Relaxed structures from a DFT study of Bi on Ga's site in free-standing monolayer GaSe

They can include metastable forms and reference structures, such as a clean host or a free molecule. Learned potentials proposed many of the starting structures, and made any amorphous part.

A slab (BiGa71Se72, charge -2), relaxed in HSE06:
144
Lattice="22.6561 0 0 -11.328 19.6207 0 0 0 21" pbc="T T F"
Se -9.247 18.389 7.566
Se 9.356 18.45 7.776
Se 7.541 8.699 7.944
Se 11.331 8.693 7.938
Se -5.645 11.961 7.927
Se 5.65 11.983 7.926
Se 9.432 11.965 7.91
Se 13.219 11.962 7.911
Se -7.515 15.205 7.902
Se -3.756 15.252 7.928
Se -5.646 18.536 7.937
Se -0.018 2.206 8.004
Se 7.532 2.178 7.97
Se 11.342 2.175 7.977
Se 15.148 2.176 8.008
Se 5.643 5.431 7.973
Se 9.438 5.434 7.958
Se 13.233 5.429 7.975
Se 17.021 5.412 8.013
Se -3.759 8.699 7.969
Se -0.004 8.703 8.001
Se 3.764 8.717 7.953
Se 15.12 8.688 7.961
Se -1.88 11.98 7.959
Se 1.887 11.989 7.963
Se 7.553 15.249 7.997
Se 0.012 15.265 7.957
Se 3.785 15.27 7.965
Se 11.292 15.252 7.962
Se -1.875 18.536 7.955
Se 1.915 18.535 7.972
Se 3.696 2.196 8.082
Se -1.87 5.393 8.146
Se 1.869 5.44 8.051
Se 5.724 18.552 8.072
Se 18.961 2.163 8.184
Ga 11.468 19.369 8.738
Ga -9.412 16.373 8.982
Ga 9.43 3.254 9.115
Ga 13.242 3.251 9.136
Ga 3.758 6.54 9.14
Ga 7.533 6.518 9.106
Ga 11.331 6.52 9.104
Ga 15.128 6.512 9.132
Ga -5.646 9.795 9.103
Ga -1.885 9.804 9.133
Ga 1.887 9.805 9.124
Ga 5.652 9.81 9.089
Ga 9.436 9.798 9.079
Ga 13.22 9.794 9.083
Ga 15.113 13.049 9.067
Ga -3.774 13.078 9.088
Ga 0.003 13.084 9.108
Ga 3.783 13.085 9.104
Ga 7.547 13.053 9.09
Ga 11.323 13.057 9.067
Ga -5.657 16.353 9.067
Ga -1.885 16.352 9.098
Ga 1.902 16.353 9.119
Ga -7.652 19.562 9.072
Ga -3.784 19.61 9.113
Ga 0.015 19.608 9.118
Ga 17.025 3.248 9.221
Ga 5.635 3.254 9.152
Ga -3.771 6.538 9.179
Ga 0.021 6.54 9.225
Ga 5.674 16.346 9.158
Ga 9.43 16.413 9.158
Ga 3.8 19.617 9.164
Ga 1.802 3.232 9.33
Ga 7.698 19.559 9.265
Ga -1.792 3.205 9.389
Bi 0.302 0.517 11.25
Ga 5.66 9.828 11.543
Ga 9.437 9.805 11.535
Ga 13.215 9.806 11.539
Ga -3.788 13.098 11.545
Ga 7.535 13.057 11.536
Ga 11.313 13.066 11.516
Ga 15.092 13.08 11.519
Ga -5.678 16.373 11.523
Ga 13.19 16.385 11.453
Ga -7.726 19.601 11.527
Ga 5.633 3.26 11.603
Ga 9.428 3.255 11.571
Ga 13.236 3.253 11.593
Ga 7.538 6.525 11.561
Ga 11.328 6.526 11.559
Ga 15.119 6.523 11.589
Ga -3.796 6.605 11.623
Ga 3.772 6.59 11.59
Ga -5.669 9.836 11.558
Ga -1.894 9.833 11.59
Ga 1.892 9.829 11.583
Ga -0.005 13.096 11.562
Ga 3.78 13.09 11.563
Ga 5.671 16.346 11.611
Ga -1.902 16.358 11.555
Ga 1.889 16.353 11.577
Ga 9.408 16.481 11.648
Ga -3.81 19.609 11.567
Ga -0.006 19.607 11.573
Ga 3.778 19.606 11.612
Ga 17.037 3.247 11.671
Ga 0.029 6.575 11.682
Ga 1.755 3.24 11.806
Ga 7.735 19.512 11.753
Ga -1.755 3.296 11.891
Se 11.342 15.241 12.615
Se -7.577 15.26 12.624
Se 3.778 2.133 12.734
Se 7.552 2.17 12.727
Se 11.324 2.172 12.719
Se 9.439 5.445 12.71
Se 13.209 5.448 12.725
Se 5.666 5.46 12.732
Se 7.552 8.719 12.687
Se 11.326 8.714 12.69
Se 15.099 8.728 12.702
Se 3.802 8.778 12.73
Se -5.682 12.016 12.696
Se -1.903 12.027 12.713
Se 1.885 12.018 12.714
Se 5.659 11.982 12.709
Se 9.439 11.971 12.686
Se 13.21 11.984 12.677
Se 3.759 15.25 12.735
Se 7.543 15.184 12.693
Se -3.795 15.27 12.69
Se -0.015 15.271 12.712
Se -5.693 18.526 12.673
Se -1.903 18.529 12.713
Se 1.862 18.523 12.741
Se 5.632 18.52 12.744
Se 18.9 2.148 12.819
Se 15.097 2.17 12.776
Se 16.986 5.466 12.779
Se -1.942 5.608 12.809
Se 1.96 5.594 12.817
Se -3.806 8.797 12.754
Se -0.001 8.799 12.766
Se -9.479 18.427 12.756
Se 9.228 18.307 13.148
Se 0.012 2.811 13.434

A slab (BiGa71Se72, charge +2), relaxed in rev-vdW-DF2:
144
Lattice="22.7553 0 0 -11.3777 19.7067 0 0 0 21" pbc="T T F"
Se 0 2.346 8.045
Se -9.345 18.533 8.045
Se 9.346 18.533 8.046
Se 3.825 2.208 8.088
Se 7.6 2.194 8.111
Se 11.378 2.191 8.114
Se 15.155 2.194 8.111
Se 18.931 2.208 8.088
Se -1.905 5.491 8.115
Se 1.905 5.49 8.117
Se 5.7 5.484 8.111
Se 9.486 5.476 8.113
Se 13.27 5.476 8.113
Se 17.055 5.485 8.111
Se -3.795 8.764 8.112
Se 0 8.761 8.113
Se 3.795 8.764 8.111
Se 7.587 8.758 8.114
Se 11.378 8.754 8.113
Se 15.169 8.758 8.113
Se -5.685 12.038 8.112
Se -1.896 12.043 8.115
Se 1.896 12.043 8.115
Se 5.685 12.038 8.112
Se 9.478 12.028 8.111
Se 13.278 12.028 8.112
Se -7.575 15.311 8.117
Se -3.79 15.326 8.114
Se 0 15.327 8.115
Se 3.791 15.326 8.113
Se 7.575 15.311 8.116
Se 11.378 15.29 8.087
Se -5.67 18.611 8.118
Se -1.89 18.611 8.112
Se 1.89 18.611 8.112
Se 5.67 18.611 8.115
Ga 0 0 8.37
Ga 7.619 0.012 9.299
Ga 11.378 0.006 9.299
Ga 15.137 0.012 9.298
Ga 3.879 0.059 9.293
Ga 18.875 0.059 9.292
Ga 1.992 3.33 9.292
Ga 5.738 3.312 9.296
Ga 9.497 3.296 9.3
Ga 13.259 3.296 9.3
Ga 17.017 3.313 9.296
Ga 20.764 3.331 9.292
Ga 0 6.589 9.299
Ga 3.82 6.592 9.298
Ga 7.603 6.576 9.3
Ga 11.378 6.569 9.301
Ga 15.153 6.576 9.3
Ga 18.936 6.592 9.298
Ga 9.484 9.834 9.3
Ga 13.272 9.834 9.3
Ga 17.061 9.85 9.299
Ga -1.899 9.858 9.298
Ga 1.899 9.858 9.298
Ga 5.695 9.85 9.299
Ga -3.789 13.133 9.299
Ga 0 13.138 9.299
Ga 3.79 13.133 9.298
Ga 7.579 13.102 9.298
Ga 11.378 13.081 9.296
Ga 15.177 13.103 9.299
Ga 9.489 16.316 9.292
Ga 13.266 16.317 9.293
Ga -5.671 16.412 9.3
Ga -1.89 16.422 9.299
Ga 1.891 16.422 9.298
Ga 5.671 16.412 9.299
Bi 0.002 -0.001 11.535
Ga 3.883 0.033 11.754
Ga 7.622 0.013 11.758
Ga 11.378 0.007 11.759
Ga 15.135 0.013 11.758
Ga 18.873 0.032 11.753
Ga 1.97 3.346 11.753
Ga 5.729 3.307 11.759
Ga 9.495 3.296 11.76
Ga 13.261 3.295 11.76
Ga 17.027 3.307 11.758
Ga 20.787 3.346 11.753
Ga 0 6.593 11.754
Ga 3.822 6.593 11.758
Ga 7.602 6.575 11.76
Ga 11.378 6.569 11.761
Ga 15.154 6.575 11.76
Ga 18.934 6.592 11.758
Ga 5.695 9.85 11.759
Ga 9.485 9.836 11.76
Ga 13.271 9.836 11.76
Ga 17.061 9.85 11.76
Ga -1.899 9.859 11.758
Ga 1.9 9.859 11.757
Ga -3.789 13.132 11.758
Ga 0 13.138 11.757
Ga 3.79 13.132 11.757
Ga 7.579 13.1 11.758
Ga 11.378 13.092 11.759
Ga 15.177 13.1 11.758
Ga 9.465 16.327 11.753
Ga 13.291 16.328 11.754
Ga -5.667 16.41 11.755
Ga -1.889 16.422 11.758
Ga 1.89 16.422 11.757
Ga 5.667 16.41 11.754
Se 3.808 2.199 12.945
Se 7.595 2.194 12.945
Se 11.378 2.191 12.946
Se 15.161 2.194 12.945
Se 18.947 2.198 12.943
Se -1.903 5.492 12.94
Se 1.903 5.492 12.938
Se 5.698 5.48 12.945
Se 9.485 5.476 12.948
Se 13.271 5.476 12.948
Se 17.058 5.48 12.945
Se -3.794 8.764 12.946
Se 0 8.762 12.942
Se 3.795 8.764 12.946
Se 7.586 8.758 12.946
Se 11.378 8.754 12.948
Se 15.169 8.758 12.946
Se -5.685 12.038 12.946
Se -1.895 12.043 12.942
Se 1.896 12.043 12.941
Se 5.685 12.038 12.946
Se 9.481 12.032 12.945
Se 13.275 12.032 12.945
Se -7.572 15.312 12.94
Se -3.789 15.325 12.943
Se 0.001 15.327 12.942
Se 3.79 15.325 12.942
Se 7.573 15.312 12.939
Se 11.378 15.31 12.945
Se -5.669 18.609 12.939
Se -1.89 18.611 12.946
Se 1.891 18.611 12.946
Se 5.67 18.608 12.939
Se 0 2.283 12.954
Se -9.4 18.564 12.955
Se 9.4 18.565 12.953

A slab (BiGa71Se72, charge +1, net moment 1 μB), relaxed in rev-vdW-DF2:
144
Lattice="22.7553 0 0 -11.3777 19.7067 0 0 0 21" pbc="T T F"
Se 7.588 2.194 8.021
Se 11.378 2.192 8.018
Se 15.168 2.194 8.02
Se 0 2.276 7.988
Se -1.902 5.483 8.038
Se 1.902 5.483 8.038
Se 5.694 5.474 8.021
Se 9.483 5.476 8.017
Se 13.272 5.476 8.017
Se 17.062 5.475 8.02
Se -3.794 8.763 8.012
Se 0 8.761 8.02
Se 3.794 8.763 8.012
Se 7.587 8.758 8.018
Se 11.378 8.757 8.017
Se 15.168 8.758 8.018
Se -5.686 12.04 8.013
Se -1.896 12.044 8.018
Se 1.896 12.043 8.017
Se 5.686 12.04 8.012
Se 9.484 12.039 8.021
Se 13.272 12.039 8.021
Se -7.581 15.319 8.039
Se -3.792 15.327 8.021
Se 0 15.328 8.018
Se 3.791 15.327 8.02
Se 7.581 15.318 8.038
Se -9.407 18.569 7.989
Se -5.679 18.613 8.04
Se -1.892 18.612 8.013
Se 1.892 18.611 8.012
Se 5.679 18.613 8.038
Se 9.407 18.569 7.989
Se 3.795 2.192 8.051
Se 18.96 2.192 8.05
Se 11.378 15.324 8.051
Ga 0 0 8.888
Ga 3.826 0.008 9.22
Ga 7.609 0.009 9.203
Ga 11.378 0.003 9.196
Ga 15.146 0.009 9.202
Ga 18.93 0.008 9.219
Ga 1.919 3.311 9.219
Ga 5.712 3.298 9.213
Ga 9.488 3.292 9.201
Ga 13.268 3.292 9.201
Ga 17.043 3.298 9.212
Ga 20.837 3.31 9.219
Ga 0 6.585 9.209
Ga 3.812 6.586 9.202
Ga 7.594 6.571 9.201
Ga 11.378 6.569 9.2
Ga 15.161 6.571 9.201
Ga 18.943 6.587 9.202
Ga 9.484 9.845 9.201
Ga 13.271 9.845 9.201
Ga -1.9 9.856 9.198
Ga 1.9 9.856 9.198
Ga 5.692 9.852 9.196
Ga 17.064 9.852 9.196
Ga -3.792 13.134 9.199
Ga 0 13.138 9.198
Ga 3.792 13.134 9.199
Ga 7.58 13.113 9.202
Ga 11.378 13.112 9.213
Ga 15.175 13.113 9.203
Ga -5.676 16.415 9.211
Ga -1.892 16.424 9.199
Ga 1.892 16.424 9.199
Ga 5.676 16.414 9.209
Ga 9.47 16.39 9.219
Ga 13.284 16.39 9.22
Ga 3.879 0.003 11.682
Ga 7.629 0.01 11.66
Ga 11.378 0.004 11.655
Ga 15.126 0.01 11.659
Ga 18.877 0.002 11.681
Ga 5.715 3.3 11.672
Ga 9.489 3.293 11.66
Ga 13.267 3.293 11.66
Ga 17.041 3.3 11.671
Ga -1.94 3.358 11.681
Ga 1.941 3.358 11.681
Ga 0 6.598 11.665
Ga 3.823 6.603 11.659
Ga 7.596 6.572 11.66
Ga 11.378 6.569 11.659
Ga 15.16 6.571 11.66
Ga 18.933 6.603 11.659
Ga 9.485 9.843 11.66
Ga 13.271 9.843 11.66
Ga -1.9 9.86 11.657
Ga 1.901 9.86 11.657
Ga 5.692 9.852 11.655
Ga 17.063 9.852 11.655
Ga -3.789 13.132 11.658
Ga 0 13.138 11.656
Ga 3.789 13.131 11.658
Ga 7.571 13.095 11.659
Ga 11.378 13.108 11.672
Ga 15.184 13.096 11.66
Ga 9.441 16.347 11.681
Ga 13.314 16.346 11.682
Ga -5.664 16.409 11.667
Ga -1.889 16.423 11.658
Ga 1.889 16.423 11.657
Ga 5.664 16.409 11.666
Bi -0.002 0.002 11.822
Se 7.597 2.193 12.849
Se 11.378 2.191 12.839
Se 15.159 2.193 12.849
Se -1.92 5.528 12.849
Se 1.92 5.528 12.848
Se 5.697 5.484 12.849
Se 9.485 5.477 12.844
Se 13.27 5.477 12.844
Se 17.058 5.483 12.848
Se -3.799 8.775 12.846
Se 0 8.775 12.844
Se 3.799 8.775 12.846
Se 7.585 8.759 12.839
Se 11.378 8.754 12.844
Se 15.17 8.758 12.839
Se -5.678 12.03 12.846
Se -1.894 12.045 12.839
Se 1.894 12.045 12.839
Se 5.678 12.03 12.846
Se 9.478 12.031 12.849
Se 13.277 12.031 12.849
Se -3.779 15.32 12.845
Se 0 15.325 12.839
Se 3.779 15.32 12.844
Se 7.551 15.281 12.848
Se -1.88 18.61 12.846
Se 1.88 18.61 12.846
Se 5.631 18.606 12.849
Se 3.802 2.196 12.852
Se 18.955 2.195 12.851
Se -7.551 15.281 12.851
Se 11.377 15.316 12.852
Se -5.632 18.606 12.851
Se 0.001 2.478 13.012
Se -9.236 18.47 13.009
Se 9.233 18.468 13.012

A slab (BiGa71Se72), relaxed in rev-vdW-DF2:
144
Lattice="22.7553 0 0 -11.3777 19.7067 0 0 0 21" pbc="T T F"
Se 11.377 2.194 7.948
Se 9.481 5.475 7.946
Se 13.274 5.475 7.946
Se -3.792 8.76 7.939
Se 3.791 8.76 7.938
Se 7.588 8.757 7.947
Se 11.377 8.759 7.946
Se 15.167 8.757 7.948
Se -5.688 12.044 7.939
Se -1.897 12.043 7.948
Se 1.897 12.043 7.948
Se 5.688 12.044 7.939
Se 0 15.329 7.948
Se -1.896 18.611 7.939
Se 1.896 18.612 7.939
Se 3.773 2.18 8.041
Se 7.575 2.196 7.963
Se 15.18 2.195 7.963
Se 18.981 2.18 8.042
Se -1.896 5.464 7.998
Se 1.895 5.464 7.998
Se 5.688 5.463 7.963
Se 17.067 5.463 7.963
Se 0 8.752 7.962
Se 9.491 12.049 7.963
Se 13.264 12.049 7.962
Se -7.594 15.334 7.997
Se -3.799 15.332 7.962
Se 3.799 15.332 7.962
Se 7.593 15.334 7.997
Se 11.377 15.349 8.041
Se -5.699 18.617 7.998
Se 5.698 18.617 7.997
Se 0 2.173 8.075
Se -9.496 18.621 8.074
Se 9.496 18.621 8.075
Ga 7.601 0.006 9.138
Ga 11.377 0.001 9.119
Ga 15.154 0.005 9.138
Ga 9.481 3.288 9.13
Ga 13.274 3.288 9.13
Ga 3.805 6.581 9.137
Ga 7.587 6.568 9.13
Ga 11.377 6.569 9.126
Ga 15.168 6.567 9.13
Ga 18.95 6.581 9.138
Ga -5.689 9.854 9.118
Ga -1.901 9.853 9.128
Ga 1.9 9.853 9.128
Ga 5.689 9.854 9.118
Ga 9.484 9.852 9.13
Ga 13.271 9.852 9.13
Ga -3.796 13.135 9.128
Ga 0 13.138 9.125
Ga 3.795 13.135 9.128
Ga 7.581 13.122 9.138
Ga 15.174 13.122 9.137
Ga -1.895 16.427 9.128
Ga 1.894 16.427 9.128
Ga -1.889 3.297 9.217
Ga 1.889 3.297 9.216
Ga 5.691 3.287 9.169
Ga 17.064 3.287 9.169
Ga 0 6.574 9.163
Ga 11.377 13.135 9.169
Ga -9.468 16.423 9.215
Ga -5.686 16.421 9.163
Ga 5.685 16.421 9.163
Ga 9.467 16.423 9.215
Ga -7.579 19.695 9.215
Ga 7.578 19.695 9.215
Ga 0 0 9.344
Ga 7.646 0.005 11.592
Ga 11.377 0.001 11.576
Ga 15.109 0.005 11.592
Ga 5.699 3.291 11.627
Ga 9.485 3.292 11.588
Ga 13.27 3.292 11.588
Ga 17.056 3.291 11.628
Ga 0 6.6 11.621
Ga 3.827 6.621 11.591
Ga 7.592 6.569 11.588
Ga 11.377 6.569 11.584
Ga 15.162 6.569 11.588
Ga 18.928 6.62 11.592
Ga 9.485 9.847 11.588
Ga 13.27 9.847 11.588
Ga -5.69 9.854 11.576
Ga -1.902 9.862 11.587
Ga 1.902 9.862 11.587
Ga 5.689 9.854 11.576
Ga -3.789 13.129 11.587
Ga 0 13.138 11.582
Ga 3.788 13.129 11.587
Ga 7.558 13.083 11.592
Ga 11.377 13.126 11.627
Ga 15.197 13.084 11.592
Ga -5.663 16.407 11.621
Ga -1.887 16.424 11.587
Ga 1.886 16.424 11.587
Ga 5.662 16.408 11.622
Ga -1.927 3.381 11.672
Ga 1.927 3.381 11.672
Ga -9.415 16.348 11.671
Ga 9.414 16.347 11.671
Ga -7.487 19.687 11.671
Ga 7.486 19.686 11.671
Bi -0.001 0.002 12.239
Se 3.804 2.197 12.826
Se 7.606 2.192 12.783
Se 11.377 2.189 12.761
Se 15.149 2.192 12.783
Se 18.951 2.197 12.826
Se 5.7 5.492 12.783
Se 9.487 5.478 12.768
Se 13.268 5.478 12.768
Se 17.054 5.492 12.783
Se -1.948 5.581 12.802
Se 1.948 5.581 12.802
Se -3.807 8.791 12.776
Se 0 8.792 12.778
Se 3.806 8.791 12.776
Se 7.584 8.759 12.76
Se 11.377 8.752 12.768
Se 15.171 8.759 12.76
Se -5.668 12.016 12.776
Se -1.892 12.046 12.765
Se 1.891 12.046 12.765
Se 5.668 12.016 12.776
Se 9.472 12.024 12.783
Se 13.283 12.024 12.783
Se -7.52 15.231 12.802
Se 7.519 15.23 12.802
Se -3.764 15.312 12.777
Se 0 15.322 12.766
Se 3.764 15.311 12.777
Se 11.377 15.314 12.826
Se -5.572 18.604 12.802
Se -1.862 18.608 12.776
Se 1.861 18.608 12.776
Se 5.571 18.604 12.803
Se 0 2.693 13.062
Se -9.049 18.362 13.059
Se 9.047 18.361 13.059

A slab (BiGa71Se72, charge -1, net moment 1 μB), relaxed in r2SCAN+rVV10:
144
Lattice="22.5035 0 0 -11.2517 19.4886 0 0 0 21" pbc="T T F"
Se 9.311 18.367 7.846
Se 15.006 2.168 7.949
Se 13.115 5.406 7.937
Se 16.874 5.4 7.936
Se 11.24 8.649 7.931
Se -3.744 8.666 7.912
Se 14.997 8.653 7.924
Se -5.615 11.905 7.906
Se -1.869 11.911 7.939
Se 1.881 11.908 7.947
Se 5.624 11.905 7.935
Se 9.376 11.903 7.934
Se 13.117 11.905 7.923
Se 0.004 15.164 7.946
Se 3.758 15.163 7.948
Se -9.336 18.372 7.917
Se 1.876 18.409 7.942
Se -0.009 2.195 7.969
Se 7.465 2.165 7.994
Se 11.236 2.164 7.958
Se 18.78 2.161 8.048
Se -1.874 5.405 8.017
Se 1.869 5.381 8.049
Se 5.606 5.382 7.993
Se 9.358 5.401 7.957
Se 7.49 8.644 7.953
Se 0.005 8.653 7.962
Se 3.746 8.651 7.953
Se -7.496 15.15 7.979
Se -3.75 15.164 7.952
Se 7.511 15.155 7.981
Se 11.252 15.172 8.012
Se -5.649 18.418 8.026
Se -1.883 18.409 7.954
Se 5.636 18.419 7.992
Se 3.695 2.144 8.13
Ga 14.997 0.006 9.118
Ga 9.357 3.24 9.126
Ga 13.125 3.243 9.104
Ga 16.874 3.248 9.134
Ga 3.748 6.498 9.149
Ga 7.484 6.481 9.124
Ga 11.241 6.488 9.099
Ga 14.999 6.487 9.088
Ga 18.732 6.513 9.099
Ga -5.622 9.743 9.069
Ga -1.878 9.742 9.097
Ga 1.878 9.743 9.114
Ga 5.619 9.745 9.103
Ga 9.371 9.74 9.095
Ga 13.119 9.74 9.081
Ga -3.753 12.99 9.091
Ga 0.005 12.996 9.099
Ga 3.758 12.996 9.102
Ga 7.502 12.98 9.106
Ga 11.249 12.983 9.111
Ga 15.008 12.963 9.083
Ga -5.622 16.237 9.139
Ga -1.874 16.244 9.11
Ga 1.883 16.245 9.105
Ga 5.631 16.242 9.126
Ga -9.362 16.261 9.15
Ga 11.208 19.424 9.053
Ga -3.751 19.485 9.145
Ga 0 19.482 9.108
Ga -1.839 3.24 9.209
Ga 5.603 3.236 9.202
Ga 0.001 6.502 9.164
Ga 9.369 16.291 9.151
Ga -7.566 19.439 9.24
Ga 7.551 19.454 9.168
Ga 1.798 3.215 9.278
Ga 14.994 0.003 11.544
Ga 13.126 3.245 11.536
Ga 11.243 6.49 11.529
Ga 14.994 6.491 11.52
Ga 18.703 6.568 11.521
Ga -5.626 9.749 11.5
Ga 9.373 9.742 11.527
Ga 13.118 9.737 11.512
Ga -1.882 9.757 11.53
Ga 1.882 9.761 11.546
Ga 5.628 9.763 11.534
Ga 15.032 12.924 11.507
Ga -3.747 12.985 11.523
Ga 0.008 13 11.529
Ga 3.761 13.001 11.535
Ga 7.499 12.981 11.532
Ga 11.249 12.98 11.538
Ga -1.862 16.24 11.542
Ga 1.886 16.246 11.537
Ga 0.014 19.481 11.539
Ga 5.604 3.238 11.631
Ga 9.364 3.242 11.558
Ga 16.873 3.251 11.561
Ga -0.001 6.535 11.594
Ga 3.768 6.547 11.575
Ga 7.491 6.488 11.556
Ga -9.313 16.176 11.589
Ga -5.602 16.222 11.57
Ga 5.634 16.243 11.556
Ga 9.365 16.313 11.597
Ga 7.564 19.438 11.615
Ga -3.71 19.48 11.571
Ga -1.877 3.344 11.654
Ga 1.795 3.286 11.724
Ga -7.509 19.416 11.681
Bi 0.371 0.256 11.767
Se 7.515 2.157 12.746
Se 11.254 2.162 12.696
Se 14.988 2.17 12.71
Se 18.737 2.171 12.716
Se 5.627 5.431 12.747
Se 9.378 5.414 12.706
Se 13.119 5.416 12.686
Se 16.86 5.434 12.696
Se -1.959 5.555 12.713
Se -3.775 8.711 12.693
Se -0.005 8.716 12.715
Se 3.768 8.714 12.719
Se 7.5 8.666 12.691
Se 11.25 8.655 12.681
Se 15 8.662 12.661
Se -5.606 11.877 12.685
Se -1.869 11.92 12.683
Se 1.881 11.928 12.693
Se 5.627 11.913 12.699
Se 9.375 11.893 12.695
Se 13.134 11.887 12.68
Se -7.438 15.034 12.69
Se -3.719 15.133 12.703
Se 7.496 15.12 12.689
Se 11.252 15.134 12.689
Se 0.014 15.157 12.693
Se 3.75 15.157 12.702
Se -5.522 18.376 12.746
Se -1.833 18.396 12.717
Se 1.875 18.404 12.705
Se 5.594 18.413 12.699
Se 3.731 2.149 12.79
Se 1.915 5.54 12.763
Se 9.196 18.288 12.957
Se -9.02 18.068 13.051
Se -0.099 2.727 13.154

A slab (BiGa71Se72, charge -1, net moment 1 μB), relaxed in rev-vdW-DF2:
144
Lattice="22.7553 0 0 -11.3777 19.7067 0 0 0 21" pbc="T T F"
Se 0 2.266 7.837
Se 7.582 2.2 7.919
Se 11.379 2.198 7.916
Se 15.176 2.2 7.923
Se 5.692 5.475 7.929
Se 9.484 5.489 7.925
Se 13.273 5.489 7.926
Se 17.065 5.474 7.933
Se -3.795 8.761 7.93
Se 0 8.752 7.938
Se 3.795 8.762 7.928
Se 7.593 8.775 7.944
Se 11.378 8.78 7.946
Se 15.163 8.774 7.945
Se -5.694 12.05 7.941
Se -1.899 12.039 7.937
Se 1.9 12.039 7.938
Se 5.695 12.051 7.942
Se -3.798 15.326 7.943
Se 0.001 15.322 7.93
Se 3.799 15.327 7.947
Se -9.44 18.6 7.921
Se -1.89 18.606 7.901
Se 1.892 18.606 7.903
Se 9.444 18.602 7.933
Se 3.779 2.178 8.008
Se 18.977 2.176 8.017
Se -1.903 5.467 7.973
Se 1.904 5.468 7.971
Se 9.498 12.075 7.979
Se 13.257 12.074 7.979
Se -7.608 15.345 8.017
Se 7.608 15.347 8.023
Se -5.686 18.613 7.978
Se 5.689 18.614 7.987
Se 11.376 15.385 8.107
Ga 7.61 0.009 9.098
Ga 11.378 -0.002 9.081
Ga 15.147 0.009 9.103
Ga 0.007 0.067 9.095
Ga 5.692 3.29 9.126
Ga 9.479 3.292 9.094
Ga 13.278 3.292 9.096
Ga 17.065 3.289 9.132
Ga 0 6.565 9.133
Ga 3.802 6.575 9.12
Ga 7.584 6.575 9.108
Ga 11.378 6.582 9.109
Ga 15.173 6.575 9.11
Ga 18.954 6.574 9.122
Ga -1.897 9.846 9.114
Ga 1.898 9.847 9.113
Ga -5.684 9.859 9.115
Ga 5.685 9.859 9.115
Ga 9.485 9.875 9.132
Ga 13.271 9.875 9.132
Ga -3.795 13.136 9.119
Ga 0 13.133 9.109
Ga 3.795 13.136 9.121
Ga -1.895 16.426 9.102
Ga 1.896 16.426 9.105
Ga -1.844 3.266 9.16
Ga 1.846 3.267 9.156
Ga -7.582 13.142 9.151
Ga 7.582 13.142 9.153
Ga 11.378 13.165 9.204
Ga -5.684 16.42 9.151
Ga 5.685 16.42 9.158
Ga -9.474 16.508 9.25
Ga -7.603 19.681 9.17
Ga 7.606 19.681 9.184
Ga 9.474 16.509 9.259
Ga 7.659 0.006 11.549
Ga 11.377 -0.002 11.539
Ga 15.094 0.006 11.554
Ga -1.829 3.26 11.633
Ga 1.83 3.26 11.629
Ga 5.695 3.29 11.58
Ga 9.482 3.294 11.552
Ga 13.274 3.294 11.554
Ga 17.061 3.289 11.586
Ga -3.798 6.577 11.575
Ga 0 6.56 11.59
Ga 3.799 6.577 11.573
Ga 7.584 6.572 11.566
Ga 11.378 6.579 11.566
Ga 15.172 6.572 11.568
Ga -5.675 9.846 11.572
Ga -1.895 9.842 11.573
Ga 1.895 9.842 11.572
Ga 5.675 9.845 11.572
Ga 9.483 9.866 11.59
Ga 13.273 9.866 11.59
Ga -7.555 13.107 11.604
Ga -3.785 13.127 11.578
Ga 0 13.129 11.565
Ga 3.785 13.126 11.58
Ga 7.554 13.105 11.606
Ga -5.661 16.408 11.607
Ga -1.887 16.422 11.562
Ga 1.885 16.422 11.564
Ga 5.66 16.407 11.614
Ga -7.505 19.677 11.639
Ga 11.378 13.161 11.661
Ga -9.428 16.471 11.718
Ga 9.425 16.471 11.727
Ga 7.505 19.674 11.653
Bi 11.373 19.263 11.85
Se 7.607 2.195 12.741
Se 11.377 2.191 12.719
Se 15.147 2.195 12.745
Se -1.92 5.494 12.749
Se 1.921 5.494 12.747
Se 9.486 5.479 12.738
Se 13.269 5.48 12.739
Se 7.581 8.758 12.747
Se 15.175 8.759 12.748
Se -1.888 12.032 12.748
Se 1.886 12.031 12.749
Se -0.001 15.318 12.739
Se -5.552 18.618 12.75
Se -1.855 18.61 12.743
Se 1.851 18.61 12.746
Se 3.807 2.2 12.751
Se 18.95 2.2 12.758
Se 5.7 5.483 12.755
Se 17.056 5.483 12.758
Se -3.792 8.76 12.757
Se 0 8.759 12.756
Se 3.792 8.759 12.756
Se 11.378 8.758 12.759
Se -5.659 12.011 12.77
Se 5.658 12.008 12.772
Se 9.467 12.034 12.797
Se 13.289 12.035 12.796
Se -7.509 15.25 12.797
Se 7.508 15.245 12.803
Se -3.754 15.312 12.761
Se 3.752 15.31 12.765
Se 11.379 15.352 12.839
Se 5.547 18.617 12.757
Se 0.002 2.415 13.002
Se -8.982 18.443 13.145
Se 8.973 18.435 13.163
